Relaxed point defects in Zr3SnO8 (P-43m)

Each is one defect in a periodic cell, named by the atoms that it adds and removes. Nearby atoms may have rearranged, and its site needn't be the most stable one. Unless it was free, the lattice is the bulk crystal's, which may come from another functional.

One interstitial Be atom (BeO128Sn16Zr48, charge +2), relaxed in r2SCAN:
193
Lattice="10.257 10.257 0 10.257 0 -10.257 0 10.257 -10.257" pbc="T T T"
O 11.367 11.362 -19.405
O 14.277 14.279 -19.406
O 16.538 16.536 -19.367
O 19.365 19.362 -19.367
Zr 15.399 17.958 -17.952
Zr 17.942 20.502 -17.951
Be 12.822 12.821 -17.948
O 11.888 11.886 -17.013
O 13.758 13.756 -17.013
O 8.8 8.798 -16.834
O 16.845 16.843 -16.834
O 11.425 9.198 -16.55
O 9.2 11.422 -16.549
O 14.28 11.365 -16.492
O 16.446 14.219 -16.549
O 11.366 14.277 -16.49
O 14.221 16.444 -16.55
O 19.369 16.531 -16.526
O 16.534 19.367 -16.526
Sn 10.253 5.134 -15.378
Zr 7.694 7.692 -15.379
Sn 10.229 10.226 -15.354
Sn 5.136 10.25 -15.378
Zr 7.685 12.824 -15.372
Sn 15.417 15.415 -15.354
Zr 12.819 17.958 -15.373
Zr 12.823 12.821 -15.268
O 11.424 11.422 -14.325
O 14.222 14.219 -14.325
O 11.401 6.274 -14.238
O 9.098 9.096 -14.224
O 14.242 9.105 -14.233
O 6.276 11.398 -14.238
O 16.538 11.402 -14.233
O 9.108 14.24 -14.233
O 19.369 14.243 -14.238
O 11.404 16.536 -14.233
O 16.547 16.545 -14.224
O 14.245 19.367 -14.238
O 8.785 6.602 -13.91
O 6.604 8.782 -13.91
O 11.709 8.798 -13.926
O 8.8 11.707 -13.925
O 13.918 11.726 -13.861
O 11.728 13.916 -13.86
O 16.846 13.934 -13.925
O 13.936 16.844 -13.925
Zr 7.694 5.133 -12.82
Zr 5.135 7.692 -12.82
Zr 10.254 7.692 -12.82
Zr 12.826 10.245 -12.811
Zr 7.694 10.251 -12.82
Zr 5.141 12.824 -12.829
Zr 10.247 12.824 -12.811
Zr 15.398 12.817 -12.811
Zr 12.819 15.397 -12.811
Zr 12.819 20.502 -12.829
O 11.73 11.728 -11.761
O 13.916 13.914 -11.76
O 8.8 3.678 -11.714
O 6.604 6.602 -11.729
O 11.709 6.586 -11.714
O 3.68 8.798 -11.714
O 8.785 8.783 -11.729
O 13.906 8.78 -11.732
O 6.588 11.707 -11.714
O 16.863 11.738 -11.732
O 8.783 13.904 -11.731
O 11.74 16.861 -11.732
O 9.098 6.288 -11.416
O 14.242 6.279 -11.406
O 6.29 9.096 -11.415
O 11.401 9.11 -11.402
O 16.526 9.117 -11.394
O 9.112 11.399 -11.402
O 14.241 11.403 -11.382
O 19.364 11.402 -11.406
O 6.281 14.239 -11.407
O 11.405 14.238 -11.381
O 16.534 14.243 -11.401
O 9.119 16.524 -11.394
O 14.245 16.531 -11.402
O 11.404 19.362 -11.406
O 11.425 3.962 -11.314
O 3.964 11.422 -11.314
Sn 5.136 5.134 -10.261
Sn 10.228 5.158 -10.286
Zr 7.694 7.692 -10.26
Zr 12.826 7.701 -10.267
Sn 5.16 10.227 -10.286
Sn 10.253 10.251 -10.262
Sn 15.383 10.261 -10.252
Zr 7.703 12.824 -10.267
Zr 12.823 12.821 -10.257
Zr 17.942 12.817 -10.267
Sn 10.262 15.381 -10.252
Zr 12.82 17.94 -10.267
O 9.2 3.962 -9.09
O 11.424 6.186 -9.09
O 6.276 6.274 -9.113
O 9.112 9.11 -9.113
O 14.241 9.131 -9.109
O 3.965 9.198 -9.09
O 6.189 11.422 -9.09
O 11.392 11.39 -9.122
O 16.513 11.403 -9.109
O 9.132 14.239 -9.109
O 14.253 14.251 -9.122
O 11.405 16.511 -9.109
O 8.736 1.468 -8.787
O 6.635 3.656 -8.784
O 3.659 6.633 -8.784
O 8.8 6.587 -8.805
O 13.918 6.652 -8.786
O 1.471 8.732 -8.786
O 6.589 8.797 -8.804
O 11.73 8.751 -8.784
O 16.863 8.78 -8.774
O 8.753 11.728 -8.784
O 13.897 11.747 -8.766
O 6.652 13.916 -8.787
O 11.748 13.895 -8.765
O 8.782 16.861 -8.774
O 11.887 3.498 -8.626
O 3.501 11.886 -8.627
Zr 5.132 2.564 -7.691
Zr 10.142 2.564 -7.691
Zr 2.566 5.13 -7.692
Zr 7.685 5.139 -7.688
Zr 12.823 5.244 -7.692
Zr 5.141 7.683 -7.688
Zr 10.247 7.701 -7.688
Zr 2.565 10.14 -7.692
Zr 7.704 10.245 -7.688
Zr 12.823 10.255 -7.692
Zr 5.246 12.82 -7.69
Zr 10.257 12.821 -7.691
Zr 7.703 15.396 -7.695
Zr 10.247 17.94 -7.695
O 6.636 1.471 -6.598
O 3.64 3.638 -6.617
O 8.736 3.659 -6.596
O 1.473 6.633 -6.598
O 6.606 6.604 -6.608
O 11.727 6.651 -6.596
O 3.661 8.734 -6.596
O 8.782 8.78 -6.608
O 13.916 8.752 -6.598
O 6.654 11.726 -6.596
O 11.748 11.746 -6.617
O 8.753 13.913 -6.598
O 6.256 3.982 -6.273
O 3.983 6.254 -6.273
O 9.107 6.279 -6.272
O 6.281 9.105 -6.272
O 11.405 9.13 -6.273
O 9.132 11.403 -6.273
O 14.253 11.39 -6.261
O 11.392 14.251 -6.261
Zr 2.566 2.564 -5.125
Sn 5.126 5.124 -5.131
Sn 10.237 5.149 -5.106
Zr 2.569 7.683 -5.116
Zr 7.694 7.692 -5.125
Sn 5.151 10.235 -5.106
Sn 10.262 10.26 -5.131
Zr 7.704 12.817 -5.115
O 3.984 3.982 -4.001
O 6.269 6.267 -3.988
O 9.119 9.117 -3.988
O 11.405 11.403 -4.001
O 6.606 3.646 -3.651
O 3.648 6.604 -3.651
O 8.784 6.602 -3.653
O 6.604 8.782 -3.653
O 11.74 8.78 -3.651
O 8.782 11.738 -3.651
O 3.658 1.471 -3.622
O 1.473 3.656 -3.622
Zr 2.569 5.139 -2.572
Zr 7.694 5.13 -2.563
Zr 5.132 7.692 -2.563
Zr 10.257 7.692 -2.563
Zr 7.694 10.255 -2.563
Zr 10.247 12.817 -2.572
O 1.47 1.468 -1.522
O 3.661 3.659 -1.522
O 6.604 6.602 -1.473
O 8.785 8.783 -1.472
Zr 2.566 2.564 -0.115
Sn 5.151 5.149 -0.02
Zr 7.694 7.692 0
Sn 10.237 10.235 -0.02

One interstitial N atom (NO64Sn8Zr24, charge -3), loosely relaxed in r2SCAN:
97
Lattice="10.257 0 0 0 10.257 0 0 0 10.257" pbc="T T T"
Zr 2.451 2.655 0.178
Zr 2.563 7.679 0.191
O 6.722 0.846 0.757
O 8.592 4.279 0.777
O 1.244 1.041 1.073
O 4.046 1.369 1.061
O 6.256 3.483 1.216
O 0.934 3.804 1.224
O 3.786 4.15 1.213
O 6.149 6.184 1.181
O 4.049 9.103 1.239
O 9.161 9.156 1.237
O 9.02 1.578 1.258
O 1.029 6.283 1.268
O 8.72 6.698 1.46
O 6.595 8.668 1.462
O 1.528 8.789 1.703
O 3.498 6.628 1.757
Zr 2.745 0.21 2.411
Zr 2.308 4.891 2.548
Zr 7.68 5.131 2.479
Zr 7.609 10.25 2.482
Zr 0.159 2.334 2.611
N 2.51 2.556 2.556
Zr 4.845 2.772 2.628
Zr 5.086 7.658 2.634
Zr 10.22 7.718 2.621
O 6.551 1.571 3.381
O 8.722 3.532 3.361
O 6.681 6.647 3.627
O 8.658 8.756 3.658
O 6.233 4.076 3.82
O 3.492 9.03 3.812
O 1.275 0.935 3.855
O 9.04 1.043 3.862
O 4.05 1.235 3.891
O 9.145 6.168 3.89
O 1.575 6.289 3.902
O 6.184 9.195 3.903
O 0.946 3.795 4.008
O 3.726 4.044 4.063
O 4.246 6.702 4.331
O 0.814 8.586 4.35
Zr 2.45 2.442 4.91
Zr 7.693 2.547 4.912
Zr 7.674 7.676 5.125
Sn 5.009 10.235 5.113
Sn 10.2 10.216 5.132
Sn 5.143 5.126 5.164
Sn 0.11 5.232 5.151
Zr 2.571 7.707 5.22
O 6.3 1.114 6.101
O 9.181 3.986 6.127
O 1.133 1.079 6.333
O 6.296 6.266 6.301
O 3.664 1.544 6.374
O 8.821 1.474 6.399
O 6.664 3.646 6.373
O 4.019 9.144 6.416
O 9.124 9.119 6.363
O 1.616 3.644 6.505
O 1.135 6.241 6.504
O 8.835 6.612 6.519
O 6.602 8.768 6.553
O 4.2 4.231 6.675
O 3.566 6.706 6.812
O 1.554 8.764 6.777
Zr 7.706 0.021 7.598
Zr 0.081 2.581 7.579
Zr 5.147 2.555 7.587
Zr 7.734 5.099 7.588
Zr 2.596 0.035 7.755
Zr 2.626 5.118 7.793
Zr 0.053 7.715 7.776
Zr 5.128 7.688 7.758
O 6.744 1.594 8.54
O 8.84 3.612 8.597
O 4.253 0.961 8.709
O 1.604 1.565 8.808
O 6.633 6.601 8.784
O 9.205 1.133 8.897
O 6.336 4.03 8.899
O 8.805 8.818 8.868
O 3.744 3.545 9.013
O 1.146 4.054 9.015
O 9.125 6.277 9.022
O 1.477 6.641 8.978
O 3.67 8.753 8.96
O 6.295 9.12 9.034
O 1.163 9.169 9.228
O 4.001 6.224 9.265
Zr 7.7 2.561 10.136
Sn 10.15 0.047 10.234
Sn 5.169 4.931 10.224
Sn 10.205 5.152 10.226
Zr 7.659 7.682 10.237
Sn 5.126 10.22 10.196

One interstitial N atom (NO64Sn8Zr24, charge -1), loosely relaxed in r2SCAN:
97
Lattice="10.257 0 0 0 10.257 0 0 0 10.257" pbc="T T T"
Zr 7.693 2.547 0.002
Zr 2.573 7.674 -0.001
Zr 7.694 7.654 0.02
Sn 5.165 10.215 0.02
Sn 5.076 4.998 0.081
Sn 10.25 5.058 0.121
O 0.982 2.253 0.921
O 0.997 6.595 0.894
O 3.613 4.013 1.042
O 8.711 4.107 0.983
N 1.214 0.859 1.065
O 6.331 1.126 1.103
O 6.222 6.285 1.094
O 4.004 9.072 1.119
O 9.073 9.104 1.149
O 3.745 1.465 1.456
O 6.306 3.71 1.464
O 3.606 6.58 1.53
O 8.719 6.634 1.541
O 1.534 8.785 1.517
O 6.591 8.784 1.494
O 8.745 1.548 1.566
O 0.826 4.356 1.895
Zr 2.568 0.007 2.55
Zr 7.622 5.143 2.546
Zr 0.02 7.72 2.512
Zr 5.101 7.687 2.55
Zr 7.705 0.006 2.559
Zr 5.102 2.509 2.624
Zr 2.542 5.111 2.629
Zr 10.225 2.586 2.688
O 1.519 1.531 3.588
O 6.613 1.497 3.629
O 3.653 3.632 3.605
O 1.426 6.606 3.632
O 6.555 6.625 3.645
O 8.765 3.729 3.65
O 3.683 8.744 3.657
O 8.822 8.837 3.68
O 3.985 1.115 4.018
O 6.283 3.986 4.041
O 3.951 6.247 4.019
O 9.058 6.31 3.994
O 1.185 9.124 3.99
O 6.307 9.133 4.009
O 9.114 1.183 4.057
O 1.214 3.922 4.245
Zr 7.713 2.572 5.144
Sn 10.213 5.17 5.098
Zr 2.578 7.66 5.111
Zr 7.698 7.695 5.124
Sn 10.24 10.201 5.118
Zr 2.566 2.533 5.171
Sn 5.134 5.151 5.152
Sn 5.125 10.226 5.15
O 1.186 1.098 6.178
O 6.328 1.125 6.218
O 4.024 3.916 6.213
O 1.188 6.209 6.243
O 3.993 9.045 6.245
O 9.163 3.95 6.251
O 6.331 6.25 6.261
O 9.112 9.085 6.286
O 3.72 1.395 6.611
O 8.809 1.448 6.64
O 6.658 3.631 6.636
O 3.718 6.541 6.6
O 8.831 6.57 6.598
O 1.482 8.727 6.577
O 6.61 8.766 6.627
O 1.563 3.559 6.758
Zr 5.195 2.532 7.645
Zr 2.592 10.17 7.65
Zr 0.017 2.544 7.695
Zr 2.596 5.094 7.708
Zr 7.75 5.114 7.73
Zr 0.059 7.609 7.702
Zr 5.16 7.638 7.717
Zr 7.712 10.232 7.695
O 1.488 1.401 8.658
O 6.604 1.453 8.736
O 3.76 3.605 8.72
O 8.831 3.609 8.745
O 1.589 6.602 8.672
O 6.694 6.622 8.739
O 3.7 8.743 8.745
O 8.856 8.779 8.812
O 4.018 1.062 9.092
O 6.31 3.991 9.131
O 9.179 6.223 9.135
O 1.189 9.032 9.066
O 6.32 9.096 9.136
O 9.069 1.136 9.163
O 1.241 4.004 9.223
O 4.057 6.231 9.155
Zr 2.687 2.424 10.072
Sn 10.206 10.118 10.147

One interstitial N atom (NO64Sn8Zr24, charge +1), loosely relaxed in r2SCAN:
97
Lattice="10.257 0 0 0 10.257 0 0 0 10.257" pbc="T T T"
Sn 5.061 0.024 0.021
Sn 9.839 0.028 0.025
Sn 10.212 5.11 0.001
Zr 2.605 7.733 0.094
Zr 7.663 7.666 0.064
O 1.478 0.634 0.63
O 6.393 1.078 1.079
O 3.945 3.962 1.089
O 9.07 3.969 1.153
O 1.138 6.114 1.223
O 6.273 6.231 1.161
O 4.119 9.034 1.249
O 9.121 9.007 1.283
O 3.739 1.38 1.376
O 8.959 1.371 1.373
O 1.427 3.398 1.389
O 6.579 3.614 1.47
O 3.672 6.548 1.483
O 8.777 6.555 1.527
O 6.663 8.694 1.584
O 1.541 8.559 1.695
Zr 5.109 2.526 2.526
Zr 2.559 5.078 2.549
Zr 10.172 2.618 2.616
Zr 7.656 5.119 2.582
Zr 5.122 7.637 2.608
Zr 2.611 10.14 2.591
Zr 7.654 10.204 2.628
Zr 10.246 7.599 2.655
O 1.428 1.394 3.394
O 6.579 1.472 3.614
O 3.591 3.553 3.552
O 8.726 3.648 3.646
O 6.602 6.591 3.706
O 3.686 8.726 3.731
O 1.457 6.507 3.773
O 8.825 8.786 3.755
O 1.098 3.927 3.922
O 3.947 1.089 3.958
O 9.071 1.157 3.968
O 6.217 3.972 3.971
O 3.965 6.185 3.96
O 6.3 9.131 4.037
O 9.094 6.24 4.062
O 1.181 9.082 4.101
Sn 5.099 0 5.14
Sn 10.212 0.001 5.106
Zr 2.559 2.55 5.077
Zr 7.656 2.585 5.118
Sn 0.099 5.143 5.139
Sn 5.154 5.154 5.151
Zr 2.543 7.726 5.216
Zr 7.688 7.701 5.174
O 1.136 1.226 6.111
O 6.269 1.167 6.231
O 3.969 3.963 6.186
O 9.1 4.06 6.236
O 6.273 6.302 6.298
O 3.985 9.128 6.304
O 9.118 9.163 6.34
O 1.099 6.352 6.351
O 3.669 1.485 6.545
O 1.459 3.774 6.503
O 8.774 1.528 6.554
O 6.605 3.71 6.591
O 3.667 6.616 6.614
O 8.761 6.68 6.679
O 1.482 8.83 6.737
O 6.61 8.814 6.65
Zr 5.123 2.609 7.635
Zr 10.245 2.656 7.599
Zr 2.605 0.098 7.729
Zr 7.665 0.068 7.665
Zr 2.543 5.217 7.723
Zr 7.689 5.177 7.7
Zr 5.133 7.731 7.728
Zr 10.221 7.706 7.704
O 1.544 1.699 8.555
O 6.662 1.582 8.694
O 3.684 3.733 8.725
O 8.819 3.757 8.782
O 6.609 6.65 8.809
O 1.482 6.738 8.829
O 3.71 8.798 8.796
O 8.838 8.915 8.911
O 4.119 1.25 9.029
O 9.125 1.287 9.007
O 6.295 4.035 9.129
O 1.176 4.102 9.076
O 3.984 6.307 9.126
O 9.118 6.345 9.164
O 6.308 9.18 9.184
O 1.085 9.3 9.302
N 2.165 9.984 9.98
Zr 2.61 2.594 10.139
Zr 7.656 2.628 10.202
Sn 5.097 5.142 10.255

One interstitial N atom (NO64Sn8Zr24, charge +3), loosely relaxed in r2SCAN:
97
Lattice="10.257 0 0 0 10.257 0 0 0 10.257" pbc="T T T"
Sn 5.139 5.132 0.056
O 0.994 0.975 1
O 9.248 3.855 1.097
O 6.307 6.317 1.141
O 3.859 9.235 1.086
O 5.99 1.28 1.208
O 1.273 5.973 1.203
O 9.054 9.052 1.166
O 4.051 4.043 1.283
O 8.577 1.394 1.406
O 8.863 6.509 1.407
O 1.389 8.556 1.399
O 6.511 8.873 1.404
O 6.712 3.708 1.504
O 3.701 6.709 1.505
O 3.288 1.65 1.701
O 1.672 3.269 1.702
Zr 9.993 2.413 2.43
Zr 2.401 9.98 2.408
N 2.503 2.482 2.547
Zr 7.739 5.147 2.6
Zr 10.181 7.646 2.605
Zr 5.146 7.745 2.595
Zr 7.655 10.191 2.606
Zr 5.248 2.687 2.672
Zr 2.681 5.25 2.663
O 1.653 1.633 3.303
O 6.624 6.627 3.624
O 3.645 8.911 3.649
O 6.725 1.513 3.658
O 8.892 3.641 3.652
O 1.51 6.713 3.659
O 8.728 8.727 3.66
O 9.242 1.078 3.88
O 3.941 3.963 3.863
O 1.08 9.23 3.877
O 6.435 4.027 4.044
O 9.149 6.239 3.991
O 4.027 6.452 4.038
O 6.242 9.153 3.987
O 4.115 1.417 4.112
O 1.381 4.084 4.09
Sn 5.1 0.052 5.127
Sn 0.056 5.1 5.128
Sn 5.119 5.13 5.099
Zr 2.573 7.734 5.145
Zr 7.729 2.575 5.151
Zr 2.696 2.694 5.214
Zr 7.672 7.67 5.162
Sn 10.249 10.242 5.215
O 1.254 1.266 6.001
O 3.972 9.13 6.248
O 6.321 1.121 6.277
O 9.135 3.972 6.251
O 6.252 6.247 6.259
O 1.123 6.327 6.272
O 9.071 9.072 6.263
O 4.029 4.018 6.377
O 8.87 1.397 6.531
O 1.394 8.876 6.526
O 6.634 3.606 6.639
O 3.612 6.622 6.628
O 8.754 6.588 6.605
O 6.587 8.755 6.602
O 3.699 1.484 6.708
O 1.488 3.707 6.702
Zr 5.149 2.577 7.721
Zr 10.212 2.592 7.661
Zr 2.587 5.142 7.724
Zr 7.672 5.138 7.676
Zr 5.141 7.667 7.676
Zr 10.245 7.661 7.655
Zr 2.597 10.206 7.662
Zr 7.662 10.244 7.656
O 1.423 1.416 8.596
O 3.664 8.738 8.743
O 6.532 1.397 8.833
O 3.641 3.632 8.824
O 8.755 3.676 8.754
O 1.398 6.522 8.825
O 6.578 6.575 8.775
O 8.803 8.808 8.798
O 9.064 1.175 9.066
O 6.243 3.965 9.149
O 3.969 6.233 9.148
O 9.073 6.289 9.088
O 1.169 9.056 9.065
O 6.279 9.067 9.084
O 3.883 1.095 9.252
O 1.109 3.872 9.251
Zr 2.463 2.452 10.016
Sn 10.108 10.109 10.11
Zr 7.646 2.585 10.198
Sn 10.221 5.18 10.228
Zr 2.585 7.631 10.19
Zr 7.661 7.661 10.245
Sn 5.198 10.223 10.241

One interstitial N atom (NO64Sn8Zr24, charge +5), loosely relaxed in r2SCAN:
97
Lattice="10.257 0 0 0 10.257 0 0 0 10.257" pbc="T T T"
O 1.097 1.085 1.098
O 4.028 4.04 1.093
O 6.102 1.183 1.183
O 9.282 3.939 1.183
O 1.186 6.097 1.181
O 6.285 6.282 1.168
O 9.102 9.097 1.169
O 3.942 9.285 1.181
O 8.82 6.562 1.413
O 6.566 8.817 1.417
O 8.653 1.456 1.459
O 6.729 3.668 1.457
O 3.671 6.734 1.456
O 1.458 8.649 1.455
O 3.36 1.768 1.764
O 1.764 3.359 1.766
N 2.563 2.564 2.562
Zr 5.375 2.559 2.566
Zr 10.005 2.562 2.565
Zr 7.692 5.186 2.562
Zr 2.564 5.376 2.56
Zr 5.187 7.691 2.564
Zr 10.198 7.689 2.563
Zr 2.562 10.01 2.559
Zr 7.696 10.194 2.563
O 1.767 1.768 3.36
O 3.359 3.36 3.359
O 6.732 1.454 3.67
O 8.65 3.666 3.669
O 6.566 6.564 3.712
O 1.46 6.732 3.667
O 3.671 8.653 3.667
O 8.819 8.815 3.713
O 9.283 1.181 3.944
O 6.1 3.941 3.943
O 3.945 6.101 3.94
O 1.185 9.283 3.94
O 4.035 1.093 4.026
O 1.093 4.032 4.034
O 9.101 6.28 3.957
O 6.285 9.099 3.961
Zr 7.694 2.56 5.189
Sn 5.186 5.187 5.185
Sn 10.22 5.164 5.165
Zr 2.564 7.693 5.183
Zr 7.693 7.689 5.152
Sn 5.161 10.221 5.161
Sn 10.201 10.197 5.186
Zr 2.561 2.565 5.377
O 1.184 1.184 6.1
O 3.945 3.942 6.098
O 6.284 1.164 6.282
O 9.104 3.955 6.282
O 1.171 6.281 6.281
O 6.314 6.307 6.311
O 3.962 9.099 6.282
O 9.075 9.071 6.31
O 8.818 1.412 6.567
O 6.569 3.707 6.568
O 3.714 6.565 6.562
O 8.815 6.569 6.571
O 1.417 8.817 6.564
O 6.579 8.806 6.576
O 3.671 1.457 6.728
O 1.459 3.668 6.734
Zr 5.188 2.56 7.69
Zr 10.197 2.56 7.693
Zr 7.693 5.149 7.691
Zr 2.566 5.188 7.69
Zr 5.153 7.69 7.69
Zr 10.235 7.69 7.69
Zr 2.565 10.197 7.687
Zr 7.694 10.231 7.693
O 1.461 1.457 8.653
O 3.669 3.667 8.65
O 6.568 1.414 8.818
O 8.818 3.71 8.817
O 1.417 6.566 8.816
O 6.575 6.572 8.811
O 3.712 8.817 8.816
O 8.813 8.808 8.811
O 9.104 1.168 9.102
O 6.282 3.956 9.102
O 3.96 6.282 9.098
O 9.075 6.31 9.071
O 1.17 9.101 9.099
O 6.312 9.07 9.074
O 3.945 1.183 9.28
O 1.183 3.941 9.283
Zr 2.566 2.564 10.006
Zr 7.694 2.561 10.198
Sn 5.166 5.166 10.219
Sn 10.196 5.184 10.2
Zr 2.565 7.69 10.195
Zr 7.693 7.69 10.234
Sn 5.188 10.197 10.197
Sn 10.219 10.217 10.22

One interstitial N atom (NO64Sn8Zr24, charge -2, atomic moments summing to 0.7 μB), relaxed in r2SCAN:
97
Lattice="10.257 0 0 0 10.257 0 0 0 10.257" pbc="T T T"
O 6.25 1.143 1.142
O 9.146 3.987 1.143
O 6.234 6.267 1.141
O 9.131 9.112 1.14
O 0.941 1.225 1.223
O 4.035 4.004 1.211
O 1.09 6.253 1.207
O 4.183 9.032 1.222
O 1.516 3.638 1.434
O 3.608 6.619 1.432
O 3.699 1.55 1.55
O 8.698 1.498 1.498
O 6.637 3.653 1.486
O 8.744 6.601 1.483
O 1.423 8.707 1.546
O 6.683 8.758 1.495
Zr 2.562 10.256 2.382
Zr 2.561 5.129 2.506
Zr 5.145 2.605 2.605
Zr 10.248 2.577 2.576
Zr 7.691 5.128 2.563
Zr 10.236 7.65 2.603
Zr 5.133 7.679 2.574
Zr 7.692 10.256 2.56
O 1.516 1.433 3.638
O 8.733 3.648 3.647
O 6.649 6.609 3.644
O 3.609 8.825 3.636
O 6.637 1.486 3.653
O 3.636 3.71 3.707
O 1.49 6.55 3.703
O 8.744 8.769 3.651
O 1.095 3.939 3.939
O 4.03 6.319 3.937
O 9.147 1.143 3.988
O 4.035 1.213 4.004
O 6.239 4.004 4.002
O 9.143 6.252 4
O 1.09 9.045 4
O 6.235 9.113 3.985
Zr 2.563 2.509 5.127
Zr 7.691 2.565 5.127
Sn 0.065 5.128 5.126
Sn 5.055 5.128 5.126
Zr 2.562 7.748 5.125
Zr 7.691 7.69 5.125
Sn 0.037 10.256 5.127
Sn 5.09 10.255 5.126
O 6.237 6.252 6.249
O 4.034 9.045 6.25
O 6.235 1.143 6.266
O 1.09 1.212 6.251
O 4.03 3.939 6.317
O 9.143 4.003 6.252
O 1.094 6.317 6.313
O 9.146 9.112 6.265
O 1.49 3.707 6.549
O 3.633 6.549 6.547
O 3.608 1.434 6.619
O 8.745 1.487 6.602
O 6.65 3.646 6.608
O 8.732 6.608 6.605
O 1.515 8.825 6.614
O 6.636 8.77 6.598
Zr 10.237 2.605 7.65
Zr 5.144 7.649 7.647
Zr 5.133 2.577 7.678
Zr 2.563 5.128 7.746
Zr 7.69 5.128 7.688
Zr 10.248 7.679 7.675
Zr 7.691 10.256 7.692
Zr 2.562 0.001 7.869
O 1.425 1.551 8.706
O 3.701 8.709 8.704
O 6.683 1.497 8.757
O 3.61 3.64 8.823
O 8.745 3.655 8.769
O 1.516 6.619 8.819
O 6.636 6.601 8.767
O 8.698 8.756 8.754
O 4.183 1.226 9.032
O 1.09 4.005 9.045
O 4.034 6.255 9.044
O 0.941 9.032 9.028
O 9.131 1.142 9.112
O 6.236 3.987 9.111
O 9.146 6.268 9.109
O 6.25 9.112 9.109
N 2.562 0 10.254
Sn 5.133 -0.001 10.254
Sn 10.251 -0.001 10.255
Zr 2.563 2.385 10.256
Zr 7.692 2.561 10.255
Sn 0.032 5.128 10.255
Sn 5.088 5.127 10.253
Zr 7.69 7.694 10.253
Zr 2.563 7.871 10.253

One interstitial N atom (NO64Sn8Zr24, atomic moments summing to 0.7 μB), loosely relaxed in r2SCAN:
97
Lattice="10.257 0 0 0 10.257 0 0 0 10.257" pbc="T T T"
Zr 7.702 2.54 0.008
Sn 5.125 5.035 0.021
Zr 7.678 7.636 0.04
Zr 2.564 7.679 0.006
Sn 5.147 10.212 0.014
Sn 0.009 5.051 0.117
N 1.238 0.833 0.907
O 0.983 2.14 0.881
O 1.011 6.57 0.934
O 6.315 1.135 1.087
O 3.757 4.001 1.052
O 8.849 4.001 1.084
O 6.219 6.286 1.116
O 3.984 9.083 1.131
O 9.045 9.044 1.175
O 3.7 1.458 1.432
O 8.782 1.465 1.542
O 6.391 3.696 1.458
O 3.608 6.603 1.537
O 8.72 6.583 1.542
O 6.573 8.784 1.509
O 1.497 8.791 1.553
O 0.966 4.265 1.828
Zr 0.006 7.684 2.545
Zr 7.667 0.015 2.577
Zr 5.067 2.555 2.586
Zr 7.588 5.145 2.557
Zr 2.577 5.152 2.607
Zr 5.115 7.683 2.572
Zr 2.602 10.214 2.568
Zr 10.137 2.69 2.667
O 1.397 1.431 3.457
O 6.557 1.503 3.62
O 3.559 3.608 3.57
O 8.692 3.754 3.683
O 1.428 6.552 3.654
O 6.577 6.634 3.66
O 3.689 8.754 3.665
O 8.829 8.869 3.688
O 3.931 1.125 3.998
O 6.199 3.993 4.011
O 3.972 6.251 4.032
O 9.078 6.331 4.014
O 1.196 9.067 4.037
O 6.296 9.135 4.033
O 9.05 1.224 4.06
O 1.074 3.824 4.25
Sn 5.096 0.001 5.133
Zr 2.523 2.533 5.134
Zr 7.673 2.573 5.147
Sn 10.207 5.178 5.133
Zr 2.581 7.653 5.129
Zr 7.712 7.715 5.145
Sn 10.222 10.232 5.051
Sn 5.135 5.161 5.201
O 1.174 1.097 6.149
O 6.319 1.126 6.213
O 3.98 3.892 6.169
O 4.017 9.035 6.246
O 9.137 3.973 6.284
O 1.206 6.212 6.251
O 6.352 6.274 6.273
O 9.147 9.117 6.288
O 3.718 1.386 6.586
O 8.794 1.483 6.636
O 6.622 3.668 6.62
O 3.744 6.529 6.617
O 8.847 6.588 6.616
O 1.524 8.71 6.618
O 6.637 8.77 6.649
O 1.549 3.57 6.756
Zr 5.197 2.52 7.619
Zr 2.593 10.181 7.645
Zr 0.018 2.536 7.696
Zr 2.589 5.108 7.696
Zr 7.769 5.113 7.739
Zr 0.069 7.626 7.699
Zr 5.172 7.665 7.726
Zr 7.718 10.249 7.678
O 1.543 1.423 8.661
O 6.636 1.479 8.713
O 3.813 3.67 8.701
O 1.575 6.597 8.691
O 8.874 3.628 8.786
O 6.676 6.611 8.762
O 3.718 8.799 8.771
O 8.854 8.776 8.822
O 4.061 1.133 9.087
O 9.093 1.139 9.136
O 6.366 3.992 9.135
O 1.197 9.04 9.095
O 6.333 9.106 9.15
O 1.289 4 9.247
O 9.172 6.223 9.159
O 4.044 6.281 9.176
Zr 2.757 2.506 10.042
Sn 10.102 10.036 10.125
